Relaxed crystal structures

Mg3Zr12N16 (Im-3m), relaxed in r2SCAN:
{"group": "Im-3m", "cell": {"a": 9.054}, "sites": [["Mg", "6b", 0, 0.5, 0.5], ["Zr", "24h", 0, 0.2474, 0.2474], ["N", "8c", 0.25, 0.25, 0.25], ["N", "12d", 0.25, 0, 0.5], ["N", "12e", 0.2616, 0, 0]]}

Mg3Zr12N16 (R-3m), relaxed in r2SCAN:
{"group": "R-3m", "cell": {"a": 6.405, "c": 31.356}, "sites": [["Mg", "3b", 0, 0, 0.5], ["Mg", "6c", 0, 0, 0.2494], ["Zr", "9e", 0.5, 0, 0], ["Zr", "9d", 0.5, 0, 0.5], ["Zr", "18h", 0.1638, 0.8362, 0.0815], ["N", "6c", 0, 0, 0.1245], ["N", "6c", 0, 0, 0.3745], ["N", "18h", 0.8271, 0.1729, 0.0437], ["N", "18h", 0.8339, 0.1661, 0.5411]]}

Mg3Zr12N16 (R-3m), relaxed in r2SCAN:
{"group": "R-3m", "cell": {"a": 6.463, "c": 32.037}, "sites": [["Mg", "9e", 0.5, 0, 0], ["Zr", "3b", 0, 0, 0.5], ["Zr", "9d", 0.5, 0, 0.5], ["Zr", "6c", 0, 0, 0.4133], ["Zr", "18h", 0.8362, 0.1638, 0.0767], ["N", "6c", 0, 0, 0.2927], ["N", "18h", 0.1722, 0.8278, 0.0447], ["N", "6c", 0, 0, 0.122], ["N", "18h", 0.5025, 0.4975, 0.1234]]}
